Relaxed structures from a DFT study of one HF molecule in hydrogenated amorphous silicon carbide (SiC:H) with 42% H (modelled as Si40C44H60)

They can include metastable forms, forms that only their symmetry keeps from distorting, and reference structures, such as a clean host or a free molecule. Many lattices were held, and may come from another functional. Learned potentials proposed many of the starting structures, and made any amorphous part.

A cell of the film with one added HF (44 C, 1 F, 61 H and 40 Si atoms), relaxed in r2SCAN+rVV10:
146
Lattice="10.943 0.0954 0.0464 0.0958 11.2304 -0.11 0.0471 -0.1086 11.5707" pbc="T T T"
H 4.727 2.082 0
Si 9.612 3.111 0.027
Si 8.383 5.746 0.045
H 0.734 7.321 0.019
H 7.908 10.874 0.033
C 7.881 3.953 0.061
H 7.146 7.89 0.13
H 3.064 1.064 0.173
C 6.872 6.829 0.223
H 5.621 10.983 0.237
Si 4.023 4.333 0.378
H 10.059 9.696 0.431
C 10.86 10.432 0.569
Si 1.582 9.506 0.705
Si 3.06 6.858 0.841
C 1.383 7.66 0.831
H 2.781 3.825 1.037
H 10.597 5.92 1.069
C 4.477 8.046 1.165
C 6.995 1.783 1.502
C 9.582 5.897 1.481
H 10.626 11.013 1.471
H 6.04 1.247 1.582
Si 6.925 3.694 1.681
C 5.34 4.803 1.675
Si 5.821 6.729 1.734
H 0.342 2.838 1.79
C 10.186 2.958 1.81
H 0.898 7.379 1.768
H 2.987 5.924 2.002
H 9.427 6.864 1.958
H 2.905 11.163 1.961
F 7.134 9.963 2.113
C 2.508 10.165 2.191
H 7.58 1.383 2.344
H 9.831 2.055 2.323
H 4.856 4.503 2.613
Si 3.861 8.97 2.644
Si 9.561 4.494 2.719
H 10.142 8.511 2.739
H 6.337 9.879 2.66
H 7.651 7.636 3.019
H 1.84 10.289 3.051
C 7.794 4.213 3.304
H 4.662 1.081 3.394
C 6.713 7.179 3.379
H 3.191 7.853 3.399
H 9.33 0.13 3.832
H 10.495 4.781 3.848
H 0.535 8.242 3.836
C 10.396 8.187 3.752
H 7.831 3.309 3.94
H 10.207 7.119 3.859
C 5.045 9.675 3.888
H 4.636 5.563 3.998
H 0.163 10.855 3.976
H 2.163 1.404 4.129
H 5.336 2.739 4.321
H 7.531 0.409 4.408
Si 7.032 5.627 4.359
Si 5.113 0.226 4.519
C 10.117 11.005 4.495
Si 6.232 8.481 4.702
C 5.204 5.354 4.915
Si 9.61 9.29 5.013
H 2.666 3.675 5.077
C 6.803 0.613 5.199
H 9.259 5.787 5.239
H 2.505 9.027 5.231
H 2.919 6.634 5.38
Si 3.904 9.496 5.446
H 6.886 1.672 5.451
Si 4.984 3.607 5.463
C 7.786 9.12 5.521
Si 2.507 1.384 5.582
H 9.83 2.281 5.617
H 0.996 5.756 5.843
C 8.303 5.941 5.76
C 3.845 0.118 5.91
C 3.144 3.165 5.943
Si 10.155 0.904 6.08
H 0.294 4.163 6.093
Si 4.225 6.463 6.082
H 1.325 10.824 6.107
C 5.009 8.148 6.222
C 1.051 0.647 6.518
Si 7.422 10.734 6.524
C 0.822 4.982 6.599
Si 8.426 7.709 6.641
H 0.116 8.004 6.72
C 10.116 8.653 6.721
C 6.269 3.649 6.828
Si 7.943 4.546 7.058
H 6.502 2.645 7.193
Si 2.426 4.316 7.315
H 10.005 3.08 7.412
H 0.152 5.384 7.366
C 8.956 0.276 7.458
H 5.304 1.616 7.503
Si 4.528 0.385 7.603
C 3.821 5.555 7.676
C 5.985 10.385 7.823
C 9.109 3.288 8.007
H 1.378 7.094 8.001
Si 5.744 8.486 7.955
H 2.815 9.418 8.047
Si 9.932 9.976 8.102
Si 5.136 4.297 8.193
Si 1.376 0.635 8.35
C 7.47 7.754 8.264
H 0.535 1.749 8.825
H 9.506 3.899 8.825
Si 7.732 5.958 8.815
C 3.225 0.854 8.936
Si 8.683 1.617 8.861
C 1.691 7.305 9.028
C 0.523 10.414 9.02
C 2.158 3.679 9.074
Si 3.415 6.562 9.231
Si 1.888 9.152 9.217
Si 3.743 2.699 9.344
H 1.23 3.15 9.264
Si 8.198 9.145 9.425
C 6.281 4.926 9.503
C 4.853 7.766 9.495
Si 6.56 10.896 9.516
H 2.113 4.581 9.694
H 10.014 5.348 9.743
H 0.96 6.834 9.689
C 7.038 1.483 9.785
H 9.625 7.052 9.95
C 9.205 6.044 9.973
Si 6.544 3.268 10.407
Si 5.582 6.303 10.511
Si 3.466 0.035 10.641
C 9.54 1.418 10.619
Si 10.939 0.224 10.787
H 8.638 8.646 10.75
C 2.732 9.606 10.786
C 5.286 10.553 10.832
C 4.774 2.865 10.939
H 1.212 0.957 10.995
H 10.647 3.926 10.983
C 3.791 5.787 10.957
Si 4.476 8.867 11.007
Si 7.878 0.987 11.448

A cell of the film with one added HF (44 C, 1 F, 61 H and 40 Si atoms), relaxed in r2SCAN+rVV10:
146
Lattice="10.943 0.0954 0.0464 0.0958 11.2304 -0.11 0.0471 -0.1086 11.5707" pbc="T T T"
H 4.718 2.086 -0.001
Si 9.607 3.098 0.049
H 0.733 7.302 0.032
C 7.874 3.942 0.068
Si 8.387 5.733 0.051
H 7.159 7.879 0.106
H 7.898 10.864 0.093
H 3.064 1.06 0.171
C 6.878 6.823 0.216
H 5.601 10.999 0.232
Si 4.022 4.336 0.358
H 10.066 9.661 0.4
C 10.853 10.407 0.559
Si 1.584 9.501 0.7
Si 3.081 6.892 0.793
C 1.392 7.649 0.832
H 2.767 3.85 1.008
H 10.595 5.896 1.099
C 4.488 8.061 1.15
C 6.98 1.775 1.508
C 9.575 5.883 1.499
H 10.607 10.975 1.466
H 6.027 1.235 1.603
Si 6.904 3.692 1.683
C 5.325 4.809 1.664
Si 5.822 6.734 1.724
H 0.326 2.851 1.833
C 10.171 2.952 1.836
H 0.928 7.368 1.781
H 3.06 5.97 1.978
H 9.423 6.853 1.972
H 2.891 11.169 1.953
C 2.505 10.166 2.179
H 9.824 2.045 2.347
H 7.577 1.401 2.356
H 4.845 4.509 2.604
Si 3.872 8.983 2.638
Si 9.53 4.481 2.747
H 10.185 8.498 2.739
H 2.302 5.208 2.797
H 7.663 7.627 3.012
H 1.842 10.278 3.045
C 7.755 4.21 3.303
H 4.658 1.085 3.394
F 1.844 4.668 3.44
C 6.71 7.191 3.364
H 3.176 7.853 3.36
H 9.34 0.146 3.836
C 10.42 8.184 3.76
H 7.786 3.312 3.946
H 10.396 4.765 3.915
H 10.241 7.114 3.87
H 0.556 8.248 3.861
C 4.999 9.667 3.909
H 4.619 5.564 3.994
H 0.17 10.864 3.979
H 2.164 1.411 4.134
H 5.326 2.745 4.313
H 7.533 0.418 4.407
Si 7.013 5.635 4.354
Si 5.104 0.207 4.503
C 10.122 11.008 4.495
Si 6.219 8.503 4.676
C 5.191 5.358 4.909
Si 9.616 9.291 5.011
H 2.672 3.669 5.094
C 6.793 0.611 5.19
H 9.245 5.791 5.227
H 2.48 9.019 5.282
H 6.863 1.671 5.441
H 2.912 6.648 5.387
Si 4.974 3.609 5.458
C 7.785 9.124 5.505
Si 3.885 9.492 5.456
Si 2.512 1.391 5.585
H 9.82 2.283 5.616
H 1.002 5.744 5.829
C 8.29 5.945 5.752
C 3.842 0.12 5.912
C 3.151 3.16 5.958
Si 10.155 0.909 6.082
H 0.301 4.158 6.082
Si 4.221 6.47 6.078
H 1.323 10.832 6.109
C 5.014 8.147 6.223
C 1.049 0.655 6.52
Si 7.42 10.737 6.514
C 0.822 4.979 6.592
Si 8.419 7.711 6.628
H 0.111 8 6.716
C 10.113 8.652 6.717
C 6.269 3.652 6.818
Si 7.941 4.546 7.051
H 6.501 2.646 7.18
Si 2.425 4.314 7.311
H 10.004 3.081 7.422
H 0.149 5.382 7.356
C 8.954 0.277 7.457
H 5.31 1.616 7.517
Si 4.527 0.387 7.598
C 3.822 5.554 7.671
C 5.987 10.385 7.818
Si 5.747 8.486 7.944
C 9.105 3.285 8.012
H 1.376 7.092 7.995
H 2.816 9.422 8.044
Si 9.932 9.977 8.096
Si 5.137 4.296 8.184
Si 1.373 0.639 8.349
C 7.475 7.755 8.259
H 0.533 1.749 8.838
H 9.497 3.898 8.832
Si 7.74 5.957 8.811
C 3.222 0.856 8.933
Si 8.683 1.613 8.865
C 1.692 7.307 9.02
C 0.522 10.414 9.017
C 2.157 3.684 9.075
Si 3.419 6.567 9.213
Si 1.887 9.153 9.208
Si 3.741 2.7 9.335
H 1.23 3.154 9.265
Si 8.201 9.145 9.418
C 6.286 4.922 9.497
C 4.859 7.769 9.486
Si 6.559 10.897 9.507
H 2.112 4.585 9.696
H 10.02 5.346 9.743
H 0.966 6.833 9.685
C 7.038 1.476 9.793
C 9.208 6.036 9.98
H 9.626 7.046 9.964
Si 6.544 3.266 10.405
Si 5.59 6.304 10.497
Si 3.46 0.036 10.634
C 9.533 1.405 10.634
H 8.642 8.644 10.743
Si 10.936 0.214 10.788
C 2.731 9.602 10.779
C 5.284 10.558 10.823
C 4.771 2.865 10.931
C 3.797 5.793 10.941
H 1.208 0.945 11.008
H 10.64 3.912 10.999
Si 4.48 8.873 10.991
Si 7.87 0.977 11.458

A cell of the film with one added HF (44 C, 1 F, 61 H and 40 Si atoms), relaxed in r2SCAN+rVV10:
146
Lattice="10.943 0.0954 0.0464 0.0958 11.2304 -0.11 0.0471 -0.1086 11.5707" pbc="T T T"
H 4.708 2.107 0.014
Si 9.604 3.103 0.034
Si 8.383 5.739 0.042
H 0.737 7.324 0.006
C 7.873 3.947 0.062
H 7.158 7.886 0.117
H 7.897 10.867 0.099
H 3.066 1.067 0.177
C 6.876 6.828 0.216
H 5.605 10.996 0.239
Si 3.996 4.356 0.334
H 10.064 9.673 0.426
C 10.855 10.417 0.575
Si 1.585 9.502 0.704
H 2.681 3.914 0.843
Si 3.066 6.864 0.824
C 1.386 7.658 0.821
H 10.6 5.905 1.067
C 4.48 8.056 1.153
C 6.98 1.783 1.511
C 9.584 5.892 1.477
H 10.618 10.99 1.482
H 6.025 1.246 1.606
Si 6.899 3.701 1.677
C 5.313 4.807 1.653
Si 5.809 6.73 1.72
H 0.343 2.859 1.789
C 10.186 2.959 1.814
H 0.905 7.366 1.756
H 2.904 11.171 1.938
H 2.992 5.919 1.973
H 9.436 6.861 1.952
C 2.512 10.174 2.179
H 9.844 2.052 2.33
H 7.577 1.409 2.359
H 4.813 4.501 2.579
Si 3.872 8.982 2.638
Si 9.55 4.491 2.719
H 10.171 8.512 2.736
F 2.934 2.968 2.846
H 7.659 7.628 3.002
H 1.85 10.293 3.046
C 7.777 4.22 3.294
H 4.655 1.082 3.41
H 2.632 2.242 3.393
C 6.709 7.191 3.36
H 3.172 7.862 3.368
H 9.354 0.156 3.841
H 0.55 8.242 3.846
C 10.41 8.192 3.754
H 7.805 3.319 3.934
H 10.475 4.777 3.856
H 10.217 7.124 3.86
C 4.999 9.668 3.915
H 4.624 5.548 3.983
H 0.18 10.86 3.992
H 2.113 1.304 4.205
H 5.341 2.726 4.324
Si 7.021 5.636 4.347
H 7.536 0.412 4.41
Si 5.111 0.203 4.512
C 10.131 11.013 4.504
Si 6.222 8.501 4.675
C 5.196 5.351 4.899
Si 9.617 9.295 5.014
H 2.654 3.661 5.095
C 6.799 0.609 5.196
H 9.251 5.789 5.224
H 2.48 9.022 5.293
H 6.872 1.67 5.444
H 2.92 6.64 5.375
Si 4.984 3.605 5.452
C 7.788 9.124 5.506
Si 3.89 9.482 5.461
H 9.84 2.286 5.629
Si 2.522 1.368 5.663
C 8.297 5.943 5.749
H 1 5.745 5.834
C 3.852 0.112 5.929
C 3.142 3.156 5.956
Si 10.156 0.907 6.095
H 0.294 4.158 6.1
Si 4.228 6.463 6.071
H 1.322 10.82 6.141
C 5.019 8.141 6.223
C 1.046 0.644 6.548
Si 7.425 10.735 6.519
C 0.824 4.979 6.598
Si 8.424 7.71 6.629
H 0.116 8.005 6.716
C 10.118 8.655 6.718
C 6.267 3.65 6.82
Si 7.941 4.544 7.049
H 6.501 2.645 7.183
Si 2.427 4.319 7.322
H 10.008 3.084 7.437
H 0.154 5.391 7.361
C 8.955 0.275 7.462
H 5.313 1.615 7.526
Si 4.539 0.382 7.617
C 3.824 5.556 7.666
C 5.997 10.383 7.823
Si 5.752 8.486 7.944
C 9.101 3.283 8.016
H 1.391 7.111 7.98
H 2.811 9.435 8.047
Si 9.933 9.974 8.103
Si 5.138 4.299 8.186
C 7.479 7.754 8.257
Si 1.373 0.636 8.379
H 9.48 3.897 8.841
Si 7.739 5.957 8.806
C 3.226 0.856 8.941
Si 8.679 1.61 8.869
H 0.537 1.753 8.855
C 1.698 7.313 9.01
C 0.518 10.412 9.032
C 2.16 3.686 9.081
Si 3.426 6.578 9.212
Si 1.889 9.155 9.216
Si 3.745 2.701 9.341
H 1.231 3.163 9.276
Si 8.203 9.14 9.422
C 6.286 4.928 9.495
C 4.863 7.782 9.479
Si 6.562 10.892 9.517
H 2.128 4.586 9.704
H 10.019 5.343 9.741
H 0.97 6.829 9.665
C 7.036 1.474 9.795
C 9.208 6.036 9.971
H 9.629 7.044 9.954
Si 6.54 3.271 10.405
Si 5.59 6.316 10.494
Si 3.466 0.038 10.645
C 9.529 1.403 10.634
H 8.653 8.639 10.744
Si 10.932 0.216 10.8
C 2.732 9.608 10.783
C 5.286 10.554 10.832
C 4.772 2.874 10.93
C 3.807 5.817 10.928
H 1.205 0.949 11.014
H 10.635 3.911 10.977
Si 4.476 8.868 10.999
Si 7.866 0.981 11.462

A cell of the film with one added HF (44 C, 1 F, 61 H and 40 Si atoms), relaxed in r2SCAN+rVV10:
146
Lattice="10.943 0.0954 0.0464 0.0958 11.2304 -0.11 0.0471 -0.1086 11.5707" pbc="T T T"
Si 8.347 5.764 0.02
H 0.736 7.334 0.029
C 7.879 3.953 0.052
H 7.106 7.884 0.081
H 7.884 10.875 0.132
H 3.063 1.049 0.191
C 6.834 6.826 0.195
H 5.6 10.954 0.253
Si 4.014 4.33 0.372
H 10.06 9.662 0.46
C 10.848 10.41 0.604
Si 1.582 9.503 0.729
Si 3.053 6.853 0.848
C 1.383 7.658 0.848
H 2.793 3.807 1.054
H 10.516 6.129 1.068
H 5.762 1.495 1.228
C 4.469 8.041 1.165
H 0.527 3.672 1.346
C 6.794 1.798 1.436
C 9.502 6.033 1.468
H 10.605 10.99 1.505
C 10.491 3.311 1.608
Si 6.91 3.696 1.658
C 5.341 4.812 1.665
Si 5.807 6.735 1.722
H 0.9 7.374 1.785
H 9.257 6.991 1.923
H 2.982 5.91 2.002
H 2.912 11.168 1.963
H 10.694 2.373 2.122
C 2.519 10.169 2.197
H 7.058 1.218 2.322
H 4.857 4.501 2.6
Si 9.618 4.611 2.661
Si 3.875 8.975 2.651
H 10.271 8.453 2.832
F 9.015 1.5 3.022
H 7.658 7.657 3.002
H 1.859 10.292 3.064
H 8.63 2.351 3.187
C 7.848 4.203 3.261
H 4.68 1.076 3.413
C 6.722 7.191 3.357
H 3.177 7.855 3.384
H 10.5 4.899 3.826
C 10.457 8.072 3.84
H 9.607 11.145 3.779
H 10.226 7.011 3.878
C 5.016 9.657 3.919
H 7.811 3.394 4.021
H 4.653 5.562 3.982
H 0.595 8.082 3.98
H 2.133 1.367 4.154
H 0.316 10.668 4.154
H 5.368 2.735 4.299
Si 7.051 5.642 4.339
H 7.574 0.383 4.436
Si 5.127 0.194 4.517
C 10.244 10.844 4.605
Si 6.234 8.491 4.69
C 5.228 5.346 4.893
H 2.673 3.654 5.035
Si 9.667 9.178 5.098
C 6.82 0.578 5.208
H 9.271 5.776 5.275
H 2.942 6.61 5.344
H 2.484 9.02 5.289
Si 4.993 3.598 5.438
H 6.899 1.637 5.467
C 7.806 9.084 5.534
Si 3.893 9.484 5.459
Si 2.514 1.371 5.598
H 9.817 2.178 5.587
H 0.987 5.74 5.788
C 8.295 5.915 5.763
C 3.855 0.113 5.922
C 3.154 3.162 5.91
Si 10.18 0.83 6.109
H 0.295 4.143 6.058
Si 4.239 6.456 6.066
C 5.014 8.136 6.226
H 1.364 10.827 6.178
Si 7.433 10.702 6.534
C 1.071 0.652 6.571
C 0.82 4.971 6.552
Si 8.396 7.672 6.675
C 6.258 3.632 6.817
C 10.099 8.558 6.814
H 11.021 7.979 6.891
Si 7.928 4.518 7.06
H 6.479 2.625 7.182
Si 2.425 4.314 7.273
H 0.15 5.376 7.318
H 9.968 3.02 7.366
C 8.962 0.233 7.485
H 5.306 1.602 7.546
Si 4.526 0.372 7.616
C 3.812 5.551 7.657
C 5.982 10.367 7.834
C 9.101 3.252 7.994
H 1.355 7.084 8.011
Si 5.722 8.472 7.959
H 2.795 9.404 8.066
Si 9.923 9.933 8.146
Si 5.119 4.285 8.174
C 7.435 7.737 8.287
Si 1.369 0.624 8.395
H 9.539 3.874 8.783
Si 7.704 5.939 8.81
Si 8.677 1.586 8.878
H 0.52 1.721 8.899
C 3.22 0.843 8.956
C 2.137 3.674 9.024
C 1.669 7.288 9.038
C 0.509 10.394 9.054
H 1.207 3.143 9.194
Si 3.391 6.548 9.222
Si 1.874 9.135 9.238
Si 3.72 2.698 9.319
C 6.257 4.91 9.494
C 4.821 7.755 9.49
Si 8.175 9.123 9.453
Si 6.548 10.88 9.527
H 2.076 4.573 9.648
H 9.993 5.368 9.72
H 0.94 6.812 9.698
C 7.03 1.462 9.799
H 9.583 7.066 9.922
C 9.178 6.052 9.954
Si 6.527 3.255 10.395
Si 5.547 6.29 10.496
Si 3.458 0.021 10.655
C 9.517 1.394 10.667
H 10.542 3.908 10.656
Si 10.922 0.202 10.824
H 8.61 8.631 10.783
C 2.72 9.595 10.801
C 5.276 10.532 10.842
C 4.745 2.875 10.909
H 1.196 0.934 11.036
C 3.763 5.778 10.954
Si 4.457 8.85 11.008
Si 7.845 0.986 11.484
H 4.707 1.969 11.51
Si 9.685 3.052 11.507

A cell of the film with one added HF (44 C, 1 F, 61 H and 40 Si atoms), relaxed in r2SCAN+rVV10:
146
Lattice="10.943 0.0954 0.0464 0.0958 11.2304 -0.11 0.0471 -0.1086 11.5707" pbc="T T T"
Si 8.349 5.765 0.038
H 0.749 7.279 0.043
C 7.888 3.952 0.068
H 7.111 7.885 0.093
H 3.053 1.046 0.2
C 6.836 6.828 0.21
H 7.855 10.871 0.157
H 10.094 9.513 0.304
H 5.592 10.961 0.263
Si 4.018 4.33 0.386
C 10.821 10.297 0.547
Si 1.574 9.465 0.714
Si 3.068 6.84 0.863
C 1.395 7.621 0.856
H 2.79 3.811 1.066
H 10.51 6.143 1.114
C 4.469 8.045 1.175
H 5.729 1.502 1.309
H 0.446 3.863 1.324
C 6.767 1.814 1.469
C 9.494 6.03 1.497
H 10.493 10.783 1.469
C 10.502 3.355 1.627
Si 6.912 3.702 1.682
C 5.343 4.818 1.675
Si 5.809 6.738 1.737
H 0.914 7.356 1.8
H 3.007 5.902 2.02
H 9.23 6.983 1.954
H 2.866 11.157 1.961
H 0.073 2.404 2.052
C 2.484 10.154 2.192
H 9.696 1.909 2.33
F 9.19 1.104 2.374
H 7.076 1.282 2.371
H 4.864 4.505 2.612
Si 9.573 4.619 2.709
Si 3.857 8.975 2.657
H 10.238 8.497 2.81
H 7.652 7.652 3.027
H 1.818 10.264 3.057
C 7.827 4.204 3.285
H 4.65 1.081 3.425
C 6.714 7.187 3.377
H 3.161 7.853 3.388
C 10.443 8.139 3.823
H 9.478 11.263 3.841
H 7.882 3.308 3.93
H 10.484 4.896 3.855
H 10.232 7.073 3.885
C 4.993 9.66 3.927
H 4.643 5.563 3.998
H 0.58 8.171 3.951
H 0.212 10.787 4.082
H 2.119 1.378 4.167
H 5.353 2.739 4.312
H 7.544 0.409 4.432
Si 7.041 5.628 4.357
Si 5.104 0.198 4.525
C 10.169 10.925 4.607
Si 6.217 8.495 4.697
C 5.215 5.349 4.911
H 2.669 3.663 5.056
Si 9.64 9.231 5.087
C 6.797 0.593 5.214
H 9.263 5.783 5.279
H 2.468 9.017 5.303
H 2.929 6.614 5.366
H 6.867 1.653 5.47
Si 4.988 3.601 5.454
C 7.788 9.101 5.538
Si 3.876 9.485 5.471
Si 2.501 1.379 5.612
H 9.803 2.229 5.627
H 0.979 5.741 5.811
C 8.292 5.923 5.775
C 3.835 0.115 5.934
C 3.147 3.165 5.929
Si 10.157 0.872 6.138
H 0.288 4.145 6.084
Si 4.23 6.459 6.081
C 5.002 8.141 6.237
H 1.33 10.845 6.184
Si 7.415 10.717 6.542
C 1.051 0.671 6.583
C 0.814 4.974 6.575
Si 8.395 7.687 6.671
C 6.257 3.635 6.831
C 10.093 8.592 6.795
H 11.023 8.023 6.861
Si 7.927 4.524 7.073
H 6.48 2.629 7.196
Si 2.422 4.317 7.292
H 0.146 5.379 7.342
H 9.982 3.046 7.437
C 8.945 0.251 7.503
H 5.291 1.608 7.548
Si 4.513 0.376 7.625
C 3.811 5.552 7.674
C 5.971 10.375 7.844
C 9.09 3.261 8.035
H 1.355 7.079 8.014
Si 5.718 8.477 7.967
H 2.791 9.408 8.062
Si 9.916 9.946 8.145
Si 5.12 4.287 8.19
C 7.436 7.744 8.287
Si 1.36 0.633 8.407
H 9.493 3.887 8.838
Si 7.707 5.948 8.82
Si 8.664 1.587 8.906
H 0.514 1.725 8.928
C 3.211 0.847 8.968
C 2.137 3.677 9.044
C 1.669 7.29 9.041
C 0.506 10.398 9.053
H 1.208 3.144 9.213
Si 3.392 6.55 9.235
Si 1.871 9.136 9.233
Si 3.72 2.7 9.336
C 6.263 4.912 9.508
C 4.825 7.755 9.501
Si 8.169 9.132 9.454
Si 6.54 10.886 9.538
H 2.076 4.576 9.667
H 9.999 5.383 9.733
H 0.938 6.82 9.703
C 7.021 1.464 9.823
H 9.581 7.076 9.945
C 9.181 6.06 9.972
Si 6.527 3.256 10.412
Si 5.552 6.29 10.508
Si 3.45 0.018 10.665
C 9.503 1.379 10.703
H 10.554 3.893 10.666
Si 10.902 0.169 10.838
H 8.588 8.63 10.782
C 2.719 9.586 10.799
C 4.745 2.873 10.926
C 5.269 10.534 10.852
C 3.769 5.776 10.964
Si 4.457 8.849 11.016
H 1.17 0.898 11.089
Si 7.819 0.984 11.524
H 4.714 1.966 11.527
Si 9.68 3.045 11.505

A cell of the film with one added HF (44 C, 1 F, 61 H and 40 Si atoms), relaxed in r2SCAN+rVV10:
146
Lattice="11.4474 0.0899 0.2457 0.0923 10.924 -0.1013 0.2457 -0.1011 11.2469" pbc="T T T"
H 2.901 6.227 0.013
C 1.929 2.476 0.172
Si 3.064 0.967 0.27
H 6.281 9.396 0.359
H 2.785 9.483 0.446
C 2.153 10.378 0.448
C 3.377 5.372 0.504
H 5.393 0.548 0.968
H 7.346 2.736 1.037
C 9.48 5.04 0.997
Si 5.146 5.859 0.959
C 8.627 8.075 0.961
Si 10.487 8.662 0.988
C 10.591 2.054 1.056
H 10.485 5.437 1.196
H 4.866 7.28 1.23
H 11.297 7.487 1.414
Si 9.552 0.546 1.534
C 4.507 0.944 1.482
H 2.914 5.309 1.502
Si 0.752 2.502 1.692
H 5.395 3.66 1.762
H 4.773 1.911 1.909
H 9.024 4.847 1.982
Si 1.221 10.383 2.05
H 7.113 9.989 2.148
C 10.808 10.111 2.162
H 4.298 0.26 2.312
H 0.7 3.85 2.321
C 5.604 4.598 2.301
H 2.101 8.105 2.341
H 7.251 1.064 2.381
H 6.691 4.594 2.462
H 5.471 8.134 2.599
Si 7.737 8.748 2.643
C 8.253 1.133 2.819
H 6.465 6.713 2.763
C 1.318 1.175 2.89
H 8.478 2.201 2.925
C 2.17 9.021 2.944
H 3.226 9.324 2.928
H 2.377 1.363 3.115
C 6.285 7.703 3.185
H 10.768 7.905 3.542
H 8.629 6.185 3.612
H 3.36 5.079 3.704
H 0.8 1.263 3.848
H 4.445 1.992 3.941
Si 4.721 4.512 3.948
Si 10.482 9.32 3.856
H 7.889 3.53 4.037
H 1.929 8.765 3.972
H 10.606 4.384 4.114
H 0.817 6.859 4.085
C 8.674 9.385 4.188
Si 8.276 0.414 4.568
H 10.554 1.485 4.58
H 5.047 9.905 4.617
C 4.582 2.771 4.697
C 8.744 6.267 4.702
Si 5.561 7.362 4.887
C 0.419 6.526 5.043
H 4.149 7.842 4.957
C 7.711 3.507 5.117
Si 10.445 5.443 5.163
C 5.586 5.553 5.238
H 0.934 9.966 5.174
C 9.827 1.358 5.387
H 1.994 2.127 5.409
Si 8.426 7.963 5.458
C 11.358 9.676 5.538
Si 6.169 2.511 5.644
Si 7.408 5.27 5.568
H 1.196 5.954 5.553
H 2.686 5.131 5.712
C 6.741 0.717 5.765
Si 5.85 9.993 5.874
Si 3.207 2.711 6.038
Si 9.213 3.008 6.117
C 6.661 8.218 6.128
H 8.193 9.952 6.279
C 3.065 4.5 6.517
Si 11.355 8.013 6.456
Si 10.305 0.021 6.635
C 10.261 4.551 6.814
Si 4.821 4.974 6.878
C 9.574 7.735 6.97
C 8.737 10.391 7.102
H 0.85 2.749 7.306
C 5.761 3.364 7.321
H 4.305 8.884 7.338
H 2.454 4.65 7.407
C 7.621 5.663 7.448
C 4.822 9.846 7.416
Si 7.546 0.909 7.47
H 1.678 6.894 7.524
H 4.064 10.606 7.56
C 8.479 2.517 7.684
C 0.955 7.689 7.745
H 2.903 0.905 7.834
C 3.42 1.862 7.753
Si 9.371 6.038 7.782
Si 6.577 7.244 7.823
H 4.022 7.02 7.946
H 1.558 8.582 7.959
Si 7.309 3.941 8.142
Si 11.458 3.91 8.136
C 4.914 6.403 8.1
Si 8.887 8.965 8.206
H 0.403 0.624 8.256
H 2.768 2.538 8.335
H 0.852 4.955 8.321
C 10.814 0.395 8.392
Si 5.095 2.182 8.624
Si 9.692 1.835 8.897
Si 5.933 9.95 8.921
C 6.463 0.794 9.01
H 2.073 10.147 8.972
H 4.821 6.029 9.128
C 7.272 8.588 9.112
H 2.696 4.239 9.463
C 9.911 6.32 9.633
Si 11.581 7.383 9.647
Si 10.202 10.074 9.654
C 10.843 3.034 9.759
H 10.402 5.362 9.878
F 3.38 7.995 10.003
H 4.068 8.661 9.981
H 5.034 9.694 10.104
H 3.867 0.698 10.152
H 1.068 6.427 10.174
H 6.601 6.364 10.2
Si 1.298 10.258 10.236
Si 7.969 1.159 10.257
C 5.038 3.089 10.283
Si 6.785 3.945 10.366
Si 0.556 1.723 10.527
C 11.422 9.023 10.551
Si 3.316 3.759 10.727
H 5.235 2.285 11.003
C 6.904 5.709 11.03
Si 7.867 9.074 11.005
C 8.945 10.668 11.028
C 7.956 2.758 11.253
Si 8.765 6.269 11.315
Si 9.81 3.273 11.401
